Relaxed surfaces of LaNiB3O7 (Cmme)

Miller indices refer to the conventional cell with roughly a = 8.0 Å, b = 11.8 Å, c = 4.6 Å. A slab's termination, or an adsorbate's site, needn't be the most stable one. Unless it was free, the lattice is the bulk crystal's, which may come from another functional.

A (221) slab (24 B, 8 La, 8 Ni and 56 O atoms), relaxed in r2SCAN+rVV10+U:
96
Lattice="7.1407 0 0 2.6475 11.3264 0 0 0 26.3081" pbc="T T F"
O 6.345 2.386 7.876
O 6.018 4.888 7.959
B 5.976 3.552 8.37
O 5.23 8.221 8.433
B 4.015 8.868 8.604
O 2.94 7.965 8.651
O 7.616 7.904 8.792
O 6.76 10.145 8.769
O 3.851 10.187 8.867
La 6.053 0.255 9.002
Ni 2.699 0.125 9.148
O 4.033 1.491 9.063
Ni 7.44 5.877 9.112
B 6.477 8.793 9.066
La 4.203 5.849 9.231
B 1.51 3.12 9.588
O 5.146 3.519 9.622
O 2.823 3.577 9.568
B 8.868 8.066 9.561
O 1.267 1.741 9.671
O 7.682 4.016 9.747
B 4.001 2.638 9.819
O 1.806 6.682 10.302
O 8.984 9.191 10.409
O 6.154 6.197 10.529
O 6.089 8.674 10.594
B 1.311 1.318 11.12
O 2.532 0.423 11.195
O 0.158 0.42 11.288
O 3.973 2.418 11.348
B 6.218 7.373 11.31
O 4.95 0.275 11.46
O 4.042 5.291 11.693
B 3.745 1.036 11.82
La 6.233 3.832 11.802
B 8.667 6.699 11.754
La 3.939 9.549 11.837
Ni 7.555 9.552 11.77
Ni 2.674 3.889 11.867
O 1.312 2.428 12.001
O 7.48 7.505 12.126
B 6.194 0.469 12.295
O 1.258 5.335 12.276
O 5.094 7.37 12.3
O 2.731 7.277 12.405
B 3.98 6.415 12.543
O 8.96 10.465 13.037
O 6.24 1.619 13.095
O 6.196 9.869 13.213
O 3.476 1.023 13.272
B 1.315 5.072 13.765
O 2.564 4.211 13.903
O 7.342 4.117 14.008
O 4.037 6.152 14.033
B 6.242 11.019 14.013
O 4.955 3.982 14.182
O 3.983 9.06 14.307
Ni 2.621 7.599 14.441
La 1.356 1.939 14.471
Ni 4.88 1.936 14.538
La 6.203 7.656 14.506
B 8.69 10.451 14.488
B 3.769 4.789 14.554
O 8.394 6.196 14.615
O 7.486 11.213 14.848
B 6.218 4.114 14.998
O 8.463 9.069 14.96
O 5.137 11.068 15.02
O 2.763 11.065 15.113
B 3.984 10.17 15.188
O 6.347 2.814 15.714
O 6.282 5.29 15.779
O 3.452 2.297 15.899
O 3.489 4.806 16.006
B 8.435 8.85 16.489
O 4.754 7.472 16.562
O 4.028 9.747 16.637
B 3.568 3.421 16.747
O 2.472 7.911 16.74
O 7.29 7.969 16.686
B 3.785 8.368 16.72
La 8.233 5.639 17.077
Ni 7.089 0.037 17.161
B 5.959 2.694 17.242
Ni 4.996 5.611 17.196
O 8.402 9.997 17.245
La 6.382 11.233 17.306
O 1.444 1.3 17.441
O 5.676 1.342 17.539
O 4.82 3.584 17.516
B 1.28 2.62 17.705
O 2.355 3.523 17.657
O 7.206 3.267 17.875
B 6.459 7.936 17.938
O 6.418 6.599 18.349
O 6.091 9.101 18.433

A (241) slab (30 B, 10 La, 10 Ni and 70 O atoms), relaxed in r2SCAN+rVV10+U with the first 42 atoms held:
120
Lattice="8.4892 0 0 1.186 12.1273 0 0 0 26.1988" pbc="T T F"
O 6.472 8.645 11.166
B 3.05 10.348 11.158
O 7.166 1.955 11.42
O 4.45 9.925 11.583
O 7.272 11.852 11.64
O 0.976 3.681 11.675
O 2.972 5.011 11.672
O 4.314 7.583 11.674
La 1.113 1.214 12.044
La 1.706 7.278 12.044
O 4.63 2.703 12.447
O 7.588 6.972 12.413
O 8.93 9.544 12.415
O 2.437 10.874 12.412
O 7.452 4.63 12.504
O 3.55 0.472 12.668
B 8.853 4.207 12.929
O 5.43 5.91 12.921
Ni 6.599 2.831 13.099
B 6.896 5.862 13.099
B 4.738 7.256 13.099
Ni 7.192 8.894 13.099
B 1.157 10.533 13.1
B 7.489 11.926 13.099
B 4.346 1.454 13.27
O 8.955 11.878 13.278
O 1.16 5.189 13.531
O 5.747 1.031 13.695
O 8.569 2.958 13.752
O 3.459 6.914 13.786
O 5.455 8.244 13.783
O 6.797 10.816 13.785
La 3.596 4.447 14.155
La 4.189 10.511 14.155
O 1.738 0.65 14.527
O 3.733 1.98 14.524
O 1.582 10.206 14.525
O 7.113 5.936 14.559
O 1.446 7.863 14.616
O 6.033 3.706 14.779
B 2.846 7.441 15.04
O 7.913 9.144 15.033
La 4.964 1.117 7.997
O 3.817 2.957 8.181
O 6.024 3.555 8.203
O 2.691 0.606 8.287
O 9.26 8.458 8.325
O 3.665 10.34 8.293
O 8.428 6.104 8.365
O 1.661 11.705 8.663
B 4.749 3.892 8.76
O 4.108 5.258 8.77
B 3.154 11.648 8.821
Ni 2.18 2.428 8.93
B 8.759 7.272 8.856
Ni 2.741 8.516 8.885
B 4.859 9.967 8.93
B 8.311 0.706 9.11
O 5.93 10.792 9.098
B 2.827 5.496 9.227
O 0.351 1.916 9.318
O 6.969 0.446 9.493
O 4.735 8.708 9.516
O 1.935 4.418 9.581
O 2.419 6.731 9.568
La 7.633 4.332 9.696
La 8.367 9.985 9.971
O 5.001 3.749 10.327
O 8.425 7.568 10.297
O 4.957 1.389 10.41
O 6.446 6.27 10.36
O 3.333 11.61 10.35
O 2.243 9.385 10.563
B 6.366 0.998 10.838
O 2.903 2.636 10.844
B 4.382 2.661 11.009
B 2.23 4.02 11.022
Ni 4.726 5.65 10.959
B 7.156 7.258 10.994
B 5.013 8.675 10.99
Ni 5.315 11.718 10.99
Ni 0.009 0.031 15.233
B 2.452 1.641 15.217
B 8.783 3.06 15.22
B 9.379 9.104 15.196
B 7.194 10.487 15.193
Ni 9.075 6.03 15.275
O 1.777 2.955 15.433
B 6.862 4.67 15.412
O 3.636 8.455 15.608
O 8.237 4.272 15.763
O 2.589 6.191 15.831
O 8.09 1.951 15.933
O 5.932 10.225 15.86
O 7.94 11.494 15.861
La 6.078 7.655 16.246
La 5.495 1.661 16.269
O 2.885 1.103 16.587
O 6.169 5.196 16.626
O 1.159 9.2 16.72
O 4.258 3.753 16.863
O 8.434 7.146 16.985
B 3.343 12.102 16.996
B 4.869 4.958 17.069
O 4.025 10.911 17.094
O 2.007 12.009 17.136
B 1.031 7.854 17.247
B 5.483 10.468 17.328
B 8.251 1.955 17.421
Ni 2.278 3.365 17.407
B 2.753 6.109 17.413
Ni 3.31 9.089 17.402
O 4.26 6.109 17.524
O 2.23 7.496 17.867
O 5.307 9.166 17.905
O 6.275 11.448 17.945
O 7.123 1.327 17.972
O 2.055 5.113 17.965
O 0.715 2.527 18.086
La 8.466 11.188 18.132

A (131) slab (24 B, 8 La, 8 Ni and 56 O atoms), relaxed in r2SCAN+rVV10+U with the first 36 atoms held:
96
Lattice="8.4892 0 0 -1.2967 9.1414 0 0 0 27.1729" pbc="T T F"
B 6.896 6.192 11.485
O 1.738 0.79 11.67
O 1.16 5.436 11.75
B 4.738 7.547 11.807
O 3.733 2.085 11.975
Ni 0 0 12.186
La 3.596 4.571 12.186
O 3.459 7.056 12.397
B 2.454 1.594 12.564
O 6.033 3.705 12.622
O 5.455 8.351 12.701
B 0.297 2.95 12.886
O 7.113 5.926 12.922
O 1.762 2.862 13.048
O 8.093 1.711 13.297
B 6.829 4.52 13.434
O 1.446 7.788 13.423
La 5.486 1.329 13.586
Ni 0.593 5.9 13.586
O -0.26 4.011 13.75
B 2.846 7.279 13.738
O 2.879 0.947 13.876
O -0.576 8.937 14.125
O 2.562 5.873 14.251
B 0.89 8.849 14.287
O 4.22 3.448 14.472
B 0.029 1.064 14.609
O 3.642 8.094 14.551
O 6.216 4.743 14.776
Ni 2.483 2.658 14.987
La 6.079 7.229 14.987
O 7.239 0.573 15.198
B 4.937 4.252 15.366
O 0.026 6.363 15.423
O 0.745 1.868 15.503
B 2.779 5.608 15.688
O 4.981 2.592 7.819
La 7.296 5.153 8.212
B 6.082 1.97 8.362
O 5.112 4.896 8.383
O 2.929 3.764 8.484
O 6.059 0.634 8.641
B 4.428 3.639 8.642
O 7.191 2.765 8.744
O 6.55 7.197 8.865
B 2.301 4.771 9.175
O 0.021 8.54 9.181
Ni 4.742 6.542 9.391
La 1.248 1.71 9.507
O 0.953 4.457 9.501
O 2.845 5.913 9.631
B 7.263 8.085 9.734
O 3.507 1.066 9.821
B 6.315 0.303 10.026
O 4.597 3.298 10.123
O 7.789 0.188 10.22
O 4.33 8.198 10.467
B 4.316 1.862 10.613
O 7.441 5.102 10.628
Ni 6.597 3.209 10.794
La 1.683 7.915 10.815
O 5.751 1.368 10.921
B 0.367 4.624 10.943
O -0.89 7.411 11.087
O 5.424 6.271 11.298
O 0.105 3.21 11.407
O 1.122 8.598 15.706
O 4.252 5.523 15.831
O 2.07 4.382 16.113
O 5.289 1.237 16.209
B 0.851 7.161 16.269
La -0.472 4.031 16.418
B 6.644 0.723 16.541
O 2.216 6.681 16.496
Ni 3.084 8.482 16.451
O 5.316 3.57 16.66
O 3.24 2.193 16.769
B 4.618 2.312 17.001
O 5.108 8.483 17.023
O 7.469 1.579 17.363
O 6.768 5.971 17.453
O 0.141 7.477 17.531
B 2.224 4.004 17.593
La 1.536 0.888 17.65
Ni 4.77 5.366 17.852
O 1.076 3.296 17.99
B 7.358 7.1 17.951
O 3.152 4.488 18.356
O 2.384 9.078 18.358
O 4.897 2.011 18.501
B 5.253 8.026 18.579
O 6.736 8.065 18.724
B 4.729 0.612 18.776
O 4.556 6.93 18.853
Ni 6.731 1.832 19.034
O 5.934 0.127 19.342

A (041) slab (30 B, 10 La, 10 Ni and 70 O atoms), relaxed in r2SCAN+rVV10+U with the first 47 atoms held:
120
Lattice="8.0106 0 0 -4.0053 10.9204 0 0 0 28.0663" pbc="T T F"
B 0 0.909 11.846
O 2.822 2.152 11.813
O 5.189 2.152 11.813
Ni 0 3.86 11.847
Ni 4.005 3.86 11.847
B 0 6.811 11.847
La -2.003 9.32 11.847
La 2.003 9.32 11.847
O 2.822 5.569 11.88
O 5.189 5.569 11.88
B 4.005 1.222 12.048
O 4.005 7.705 12.355
O 0 2.054 12.652
O 4.005 10.576 12.655
O -1.183 6.982 12.791
O 1.183 6.982 12.791
B -2.003 5.79 13.089
B 2.003 5.79 13.089
O -1.183 4.598 13.388
O 1.183 4.598 13.388
O 4.005 1.004 13.523
O 0 9.526 13.527
O 4.005 3.875 13.824
B 4.005 10.359 14.131
La 2.003 2.26 14.332
La 6.008 2.26 14.332
B 0 4.769 14.332
O 2.822 6.012 14.298
O 5.189 6.012 14.298
Ni 0 7.72 14.332
Ni 4.005 7.72 14.332
B 0 10.671 14.332
O -2.822 9.429 14.366
O 2.822 9.429 14.366
B 4.005 5.082 14.533
O 0 0.645 14.84
O 0 3.516 15.14
O 0 5.914 15.137
O -1.183 10.842 15.276
O 1.183 10.842 15.276
B -2.003 9.65 15.575
B 2.003 9.65 15.575
O -1.183 8.458 15.873
O 1.183 8.458 15.873
O 4.005 2.466 16.012
O 4.005 4.864 16.009
O 4.005 7.735 16.309
O -2.866 10.105 7.9
O 2.787 7.564 8.306
B -2.254 9.089 8.426
O -0.016 1.91 8.46
O -2.742 7.757 8.53
O -0.014 4.289 8.578
O -0.02 7.044 8.79
B 2.4 8.696 8.953
Ni 0.117 0.228 9.194
B -0.028 3.002 9.23
B 4.022 7.67 9.18
O 1.191 9.224 9.198
O -1.102 9.252 9.241
Ni 4.003 0.036 9.387
O 2.867 1.699 9.41
O 5.144 1.694 9.406
B 4.007 2.514 9.411
La -1.81 5.418 9.441
La 1.808 5.358 9.431
B -0.05 8.194 9.489
O 4.004 3.854 9.557
O 3.511 9.032 9.765
O 3.996 6.63 10.135
O 1.197 3.118 10.321
O 6.801 3.136 10.316
B 1.982 1.941 10.609
B 6.039 1.942 10.609
O 1.194 0.713 10.873
O 6.848 0.741 10.857
O 0.002 5.667 11.039
O 0.001 8.059 10.977
O 4.006 0.002 11.32
B 4.004 6.475 11.665
B -0.023 3.279 16.607
O 6.793 2.333 16.832
O 1.133 2.356 16.796
B 3.999 3.619 16.818
B 0.001 8.572 16.807
O -2.821 9.896 16.759
O 2.831 9.853 16.81
Ni -0.021 0.626 16.873
Ni 4.005 0.678 16.887
La 1.884 6.095 17.048
B 4.054 8.921 17.032
La -2.007 6.201 17.106
O -0.037 4.475 17.312
O -0.003 7.37 17.524
O 0.018 9.747 17.625
O 2.832 3.697 17.78
O 5.186 3.783 17.781
B 2.005 2.47 18.036
B 5.986 2.581 18.075
O 2.637 1.225 18.192
O 5.206 1.405 18.407
O 4.214 8.64 18.474
O 3.93 6.253 18.752
O -0.028 0.63 19.064
B -0.001 1.974 19.231
O 1.148 2.764 19.222
O 6.884 2.814 19.231
La -1.747 10.092 19.247
Ni 3.988 4.34 19.345
Ni -0.031 4.554 19.275
B 3.764 7.502 19.315
O -1.25 6.171 19.416
O 1.084 6.172 19.415
La 1.833 9.671 19.393
B -0.083 6.964 19.547
B 4.4 1.514 19.651
O -0.11 8.294 19.949
O 4.193 0.254 20.2
O 4.117 2.684 20.205
O 3.148 7.96 20.39

A (001) slab (18 B, 6 La, 6 Ni and 42 O atoms), relaxed in r2SCAN+rVV10+U:
72
Lattice="7.1407 0 0 -2.6475 6.6318 0 0 0 29.4128" pbc="T T F"
O 4.438 1.349 7.025
O -0.303 1.426 7.064
O 2.079 1.709 7.114
B 5.647 0.947 7.605
B 3.352 1.974 7.603
B 0.856 1.731 7.745
O 5.626 0.158 8.706
O 3.563 2.731 8.725
O 0.73 2.083 9.083
O -0.984 5.599 9.232
Ni 0.109 0.156 10.035
La 5.678 3.502 9.964
La 3.589 0.051 10.141
Ni 2.13 3.023 10.139
O 5.818 0.99 11.185
O 3.575 2.335 11.223
O 2.18 4.762 11.479
O 4.575 5.166 11.527
O 1.411 0.494 11.602
O 0.822 2.85 11.63
O -0.175 4.985 11.626
B 0.92 4.214 12.23
B -1.319 5.741 12.216
B 3.37 4.976 12.353
B 1.113 1.661 12.458
B 5.828 0.914 12.574
B 3.56 2.413 12.626
O 4.692 1.66 13.215
O 3.647 3.797 13.218
O 3.073 6.154 13.194
O -0.082 1.479 13.288
O 2.32 1.831 13.293
O 0.907 4.275 13.629
O -1.294 5.691 13.617
Ni 0 0 14.706
La 3.57 0 14.706
La -1.324 3.316 14.706
Ni 2.247 3.316 14.706
O 5.787 0.941 15.796
O 3.586 2.356 15.784
O 2.173 4.8 16.12
O 4.575 5.153 16.125
O 1.42 0.478 16.219
O 0.846 2.835 16.195
O -0.199 4.972 16.198
B 0.933 4.219 16.786
B -1.334 5.718 16.839
B 3.381 4.971 16.955
B 1.123 1.656 17.06
B 5.812 0.891 17.197
B 3.573 2.418 17.182
O 4.669 1.647 17.787
O 3.671 3.782 17.783
O 3.083 6.138 17.81
O -0.082 1.465 17.885
O 2.313 1.87 17.934
O 0.918 4.296 18.189
O -1.325 5.642 18.227
Ni 2.363 3.608 19.274
La 0.905 6.581 19.272
La -1.185 3.13 19.448
Ni 4.384 6.476 19.378
O 5.477 1.033 20.181
O 3.764 4.549 20.33
O 0.931 3.901 20.688
O -1.133 6.474 20.706
B 3.637 4.901 21.667
B 1.141 4.657 21.81
B -1.153 5.685 21.808
O 2.414 4.923 22.299
O 4.796 5.206 22.349
O 0.055 5.282 22.388

A (110) slab (24 B, 8 La, 8 Ni and 56 O atoms), relaxed in r2SCAN+rVV10+U:
96
Lattice="7.1407 0 0 0 9.1819 0 0 0 28.9036" pbc="T T F"
O 2.961 3.37 7.734
O 1.659 7.752 7.755
B 3.337 2.198 7.942
O 3.696 1.018 8.285
O 0.684 1.055 8.608
O 0.615 5.673 8.565
B 1.034 6.968 8.586
O 6.026 2.502 8.739
B 0.199 2.248 8.967
O 3.847 5.986 9.058
Ni 2.177 9.064 9.143
Ni 2.288 4.63 9.242
La 5.758 0.036 9.458
La 5.748 4.697 9.528
O 0.885 3.144 9.879
O 0.748 7.721 9.919
B 3.57 6.691 10.256
O 3.591 8.121 10.252
O 3.554 3.544 10.461
B 3.511 2.251 10.749
O 2.347 1.493 10.911
O 2.262 6.056 10.852
O 4.658 1.531 11.131
B 1.129 2.353 11.106
B 1.086 6.893 11.095
O 7.062 1.509 11.298
O 7.014 6.08 11.348
O 4.607 6.18 11.298
B 5.835 2.165 11.902
O 5.756 3.55 11.868
B 5.79 6.746 11.938
O 5.76 8.162 11.871
O 1.416 3.174 12.291
O 1.409 7.734 12.304
La 3.568 9.096 12.737
Ni 0.008 0.033 12.782
Ni 7.126 4.637 12.8
La 3.518 4.724 12.846
O 5.726 1.498 13.243
O 5.745 6.089 13.323
O 1.383 1.118 13.683
B 1.325 2.516 13.667
O 1.358 5.703 13.746
B 1.311 7.101 13.697
O 0.076 3.169 14.252
O 0.084 7.773 14.285
B 6.003 2.336 14.425
O 2.457 7.715 14.447
O 2.432 3.124 14.462
B 6.027 6.927 14.484
O 4.805 3.182 14.624
O 4.813 7.76 14.657
O 3.531 1.112 15.163
B 3.578 2.51 15.211
O 3.506 5.709 15.226
B 3.564 7.107 15.242
O 6.284 1.498 15.586
O 6.303 6.088 15.666
Ni 4.903 0.046 16.109
La 1.37 0.133 16.063
Ni 4.881 4.624 16.127
La 1.32 4.505 16.172
O 3.48 3.143 16.605
O 3.473 7.765 16.618
B 6.24 2.156 16.97
O 6.269 3.571 17.038
B 6.194 6.755 17.007
O 6.274 8.141 17.041
O 5.016 1.49 17.561
O 0.282 1.589 17.611
O 4.968 6.099 17.611
B 3.803 2.302 17.814
O 0.231 6.122 17.777
B 3.76 6.944 17.803
O 2.542 6.084 17.998
O 2.627 1.465 18.057
B 1.378 6.843 18.16
O 1.335 8.135 18.448
B 1.319 2.1 18.653
O 1.298 3.53 18.657
O 4.141 3.13 18.99
O 4.004 7.735 19.03
La 6.282 0.106 19.381
La 6.272 4.627 19.451
Ni 2.601 0.039 19.667
Ni 2.713 4.473 19.766
O 1.042 1.395 19.851
B 4.69 6.839 19.941
O 6.004 7.093 20.169
O 4.274 1.082 20.343
B 3.855 2.377 20.323
O 4.205 5.646 20.301
O 1.193 5.609 20.624
B 1.551 6.789 20.967
O 3.23 3.161 21.154
O 1.927 7.961 21.174

A (221) slab (36 B, 12 La, 12 Ni and 84 O atoms), relaxed in r2SCAN+rVV10+U with the first 52 atoms held:
144
Lattice="7.1407 0 0 2.6475 11.3264 0 0 0 31.6842" pbc="T T F"
O 8.948 10.447 13.048
O 6.264 1.607 13.112
O 6.172 9.881 13.196
O 3.488 1.041 13.26
B 1.325 5.069 13.772
O 2.569 4.194 13.864
O 7.341 4.123 14.029
O 4.053 6.146 14.033
B 6.219 11.033 13.989
O 4.973 3.989 14.148
O 4.017 9.026 14.38
La 1.324 1.942 14.498
Ni 4.894 1.942 14.498
B 3.771 4.773 14.498
Ni 2.648 7.605 14.498
La 6.218 7.605 14.498
B 8.665 10.436 14.498
O 8.419 6.184 14.616
O 7.463 11.221 14.848
B 6.216 4.176 15.007
O 8.382 9.063 14.964
O 5.095 11.086 14.968
O 2.726 11.015 15.133
B 3.97 10.141 15.225
O 6.3 2.842 15.736
O 6.264 5.329 15.8
O 3.525 2.276 15.884
O 3.488 4.763 15.948
B 8.466 8.79 16.46
O 2.569 7.916 16.552
B 3.572 3.428 16.677
O 7.341 7.845 16.717
O 4.053 9.868 16.721
O 4.973 7.711 16.836
O 1.37 1.421 17.068
Ni 0 0 17.186
La 3.57 0 17.186
B 6.017 2.832 17.186
La 1.324 5.663 17.186
Ni 4.894 5.663 17.186
B 3.771 8.495 17.186
O 8.419 9.905 17.304
O 4.816 3.616 17.536
O 5.735 1.458 17.652
O 2.447 3.482 17.656
B 6.216 7.898 17.695
O 7.219 3.41 17.821
B 1.322 2.536 17.913
O 6.3 6.563 18.424
O 6.264 9.051 18.488
O 3.525 5.998 18.572
O 3.488 8.485 18.636
O 6.349 2.392 7.873
O 6.02 4.895 7.958
B 5.98 3.557 8.367
O 5.231 8.223 8.435
B 4.016 8.871 8.609
O 2.942 7.968 8.658
O 7.618 7.907 8.797
O 6.761 10.148 8.774
O 3.852 10.191 8.868
La 6.059 0.254 9.006
Ni 2.7 0.128 9.147
O 4.04 1.491 9.06
Ni 7.441 5.881 9.111
B 6.477 8.795 9.069
La 4.203 5.853 9.231
B 1.508 3.115 9.582
O 5.147 3.526 9.617
O 2.822 3.572 9.56
B 8.87 8.07 9.57
O 1.261 1.736 9.667
O 7.683 4.017 9.738
B 4.006 2.641 9.813
O 1.806 6.689 10.311
O 8.985 9.195 10.416
O 6.157 6.199 10.533
O 6.087 8.674 10.597
B 1.314 1.319 11.122
O 2.539 0.429 11.193
O 0.169 0.408 11.304
O 3.981 2.426 11.341
B 6.22 7.376 11.312
O 4.961 0.282 11.462
O 4.039 5.3 11.688
B 3.752 1.046 11.811
La 6.246 3.841 11.795
Ni 2.668 3.892 11.843
B 8.669 6.702 11.764
Ni 7.551 9.555 11.77
La 3.944 9.547 11.867
O 1.307 2.436 11.987
O 7.479 7.51 12.136
B 6.203 0.459 12.303
O 1.251 5.337 12.275
O 5.097 7.373 12.306
O 2.733 7.279 12.419
B 3.976 6.423 12.54
B 5.813 1.182 19.144
O 7.056 0.326 19.265
O 4.691 0.232 19.378
O 1.396 2.268 19.41
B 3.586 7.146 19.381
O 2.31 0.095 19.548
O 1.341 5.169 19.697
Ni 7.12 3.713 19.842
La 8.492 9.384 19.817
B 1.119 0.903 19.92
La 3.543 3.764 19.889
B 6.036 6.559 19.873
Ni 4.885 9.376 19.914
O 5.749 2.305 19.996
O 4.827 7.322 20.222
O 5.808 5.179 20.344
B 3.568 0.228 20.373
O 2.478 7.197 20.38
O 7.249 7.175 20.492
B 8.475 6.286 20.562
O 6.349 10.257 21.087
O 3.631 1.405 21.151
O 3.45 9.736 21.268
O 0.842 0.916 21.373
O 2.105 3.588 21.946
B 5.783 4.964 21.871
O 1.386 5.869 22.017
O 6.966 4.033 22.125
O 4.641 4.078 22.067
B 1.14 4.49 22.102
B 3.566 10.862 22.114
La 5.585 1.752 22.453
Ni 7.088 7.477 22.538
Ni 2.347 1.723 22.573
O 5.749 6.113 22.624
B 5.958 10.136 22.616
La 3.729 7.351 22.678
O 8.584 8.74 22.817
O 5.674 8.784 22.91
O 4.818 11.024 22.887
O 9.494 10.963 23.026
B 8.42 10.06 23.075
O 7.205 10.708 23.249
B 3.808 4.048 23.317
O 3.768 2.71 23.727
O 3.44 5.213 23.811
